Relaxed structures: I4/mmm In(101) on P-3m1 MgCl2(0001)

9 cells of In(101) on 7 of MgCl2(0001), with [1-1-1] along [5-4-10]; the film is strained by −3.6% and −4.2% in the plane and +6.1% along its normal. The learned potential PET-MAD placed the film on the substrate, for up to three pairs of terminations. DFT then relaxed up to 6 Å on each side of the interface, with the rest of the substrate held and the rest of the film rigid, and the same atoms of each slab alone.

The interface (Cl56In45Mg28), relaxed in r2SCAN+rVV10:
129
Lattice="-1.8074 9.3914 0 -7.2295 -6.261 0 0 0 50.4" pbc="T T F"
Cl -7.233 -2.091 7.679
Cl -3.618 -2.091 7.679
Cl -5.426 1.04 7.679
Cl -1.811 1.04 7.679
Cl -7.233 4.17 7.679
Cl -3.618 4.17 7.679
Cl -1.811 7.301 7.679
Mg -5.429 -3.135 9.057
Mg -7.236 -0.005 9.057
Mg -3.621 -0.005 9.057
Mg -0.006 -0.005 9.057
Mg -5.429 3.126 9.057
Mg -1.814 3.126 9.057
Mg -3.621 6.256 9.057
Cl -7.234 -4.179 10.421
Cl -5.427 -1.048 10.421
Cl -1.812 -1.048 10.421
Cl -7.234 2.082 10.421
Cl -3.62 2.082 10.421
Cl -5.427 5.213 10.421
Cl -1.812 5.213 10.421
Cl -7.229 -2.087 13.515
Cl -3.615 -2.087 13.515
Cl -5.422 1.043 13.515
Cl -1.807 1.044 13.515
Cl -7.229 4.174 13.515
Cl -3.615 4.174 13.515
Cl -1.807 7.304 13.515
Mg -5.422 -3.131 14.881
Mg -7.229 0 14.881
Mg -3.615 0 14.881
Mg 0 0 14.881
Mg -5.422 3.13 14.881
Mg -1.807 3.131 14.881
Mg -3.615 6.261 14.881
Cl -7.229 -4.174 16.247
Cl -5.422 -1.043 16.247
Cl -1.807 -1.044 16.247
Cl -7.229 2.087 16.247
Cl -3.615 2.087 16.247
Cl -5.422 5.217 16.247
Cl -1.807 5.217 16.247
Cl -7.229 -2.087 19.359
Cl -3.615 -2.087 19.359
Cl -5.422 1.043 19.359
Cl -1.807 1.044 19.359
Cl -7.229 4.174 19.359
Cl -3.615 4.174 19.359
Cl -1.807 7.304 19.359
Mg -5.422 -3.131 20.725
Mg -7.229 0 20.725
Mg -3.615 0 20.725
Mg 0 0 20.725
Mg -5.422 3.13 20.725
Mg -1.807 3.131 20.725
Mg -3.615 6.261 20.725
Cl -7.229 -4.174 22.091
Cl -5.422 -1.043 22.091
Cl -1.807 -1.044 22.091
Cl -7.229 2.087 22.091
Cl -3.615 2.087 22.091
Cl -5.422 5.217 22.091
Cl -1.807 5.217 22.091
Cl -7.224 -2.086 25.13
Cl -3.61 -2.087 25.129
Cl -5.417 1.043 25.131
Cl -1.801 1.043 25.131
Cl -7.223 4.174 25.131
Cl -3.609 4.174 25.13
Cl -1.802 7.305 25.132
Mg -5.416 -3.129 26.5
Mg -7.224 0 26.501
Mg -3.609 -0.001 26.499
Mg -9.03 3.131 26.501
Mg -5.416 3.13 26.5
Mg -1.801 3.131 26.498
Mg -3.611 6.261 26.499
Cl -7.223 -4.172 27.87
Cl -5.416 -1.042 27.87
Cl -1.801 -1.045 27.87
Cl -7.223 2.087 27.87
Cl -3.607 2.085 27.869
Cl -5.418 5.216 27.87
Cl -1.804 5.218 27.869
In -5.57 -2.63 31.478
In -3.173 -0.524 31.486
In -6.166 0.518 31.498
In -0.761 1.532 31.514
In -3.758 2.623 31.52
In -6.765 3.654 31.489
In -1.332 4.673 31.519
In -4.343 5.752 31.5
In -1.939 7.812 31.485
In -7.311 -2.826 34.391
In -4.913 -0.736 34.379
In -7.924 0.312 34.388
In -2.502 1.355 34.394
In -5.515 2.398 34.393
In -8.529 3.435 34.383
In -3.098 4.487 34.399
In -6.114 5.52 34.377
In -3.713 7.617 34.373
In -5.974 -3.817 37.246
In -3.564 -1.73 37.246
In -6.576 -0.687 37.246
In -1.154 0.357 37.246
In -4.166 1.4 37.246
In -7.179 2.444 37.246
In -1.756 3.487 37.246
In -4.769 4.531 37.246
In -2.359 6.618 37.246
In -5.382 -2.071 40.062
In -2.972 0.016 40.062
In -5.985 1.06 40.062
In -0.563 2.103 40.062
In -3.575 3.147 40.062
In -6.587 4.191 40.062
In -1.165 5.234 40.062
In -4.177 6.277 40.062
In -1.767 8.364 40.062
In -6.591 -5.536 42.879
In -4.181 -3.449 42.879
In -7.194 -2.405 42.879
In -1.772 -1.362 42.879
In -4.784 -0.318 42.879
In -7.796 0.725 42.879
In -2.374 1.769 42.879
In -5.386 2.812 42.879
In -2.977 4.899 42.879

The strained slab of I4/mmm In(101) alone (In45), relaxed in r2SCAN+rVV10:
45
Lattice="-1.8074 9.3914 0 -7.2295 -6.261 0 0 0 25.6" pbc="T T F"
In -5.559 -2.686 7.053
In -3.149 -0.599 7.053
In -6.161 0.445 7.053
In -0.739 1.488 7.053
In -3.751 2.532 7.053
In -6.764 3.575 7.053
In -1.341 4.619 7.053
In -4.354 5.662 7.053
In -1.944 7.749 7.053
In -7.338 -2.932 9.931
In -4.928 -0.845 9.931
In -7.94 0.199 9.931
In -2.518 1.242 9.931
In -5.53 2.286 9.931
In -8.543 3.329 9.931
In -3.121 4.373 9.931
In -6.133 5.416 9.931
In -3.723 7.503 9.931
In -6.128 -4.254 12.799
In -3.718 -2.167 12.799
In -6.73 -1.123 12.799
In -1.308 -0.08 12.799
In -4.321 0.963 12.799
In -7.333 2.007 12.799
In -1.911 3.05 12.799
In -4.923 4.094 12.799
In -2.513 6.181 12.799
In -5.536 -2.507 15.615
In -3.127 -0.42 15.615
In -6.139 0.623 15.615
In -0.717 1.667 15.615
In -3.729 2.71 15.615
In -6.741 3.754 15.615
In -1.319 4.797 15.615
In -4.332 5.841 15.615
In -1.922 7.928 15.615
In -7.348 -2.842 18.432
In -4.938 -0.755 18.432
In -7.95 0.288 18.432
In -2.528 1.332 18.432
In -5.54 2.375 18.432
In -8.553 3.419 18.432
In -3.131 4.462 18.432
In -6.143 5.506 18.432
In -3.733 7.593 18.432
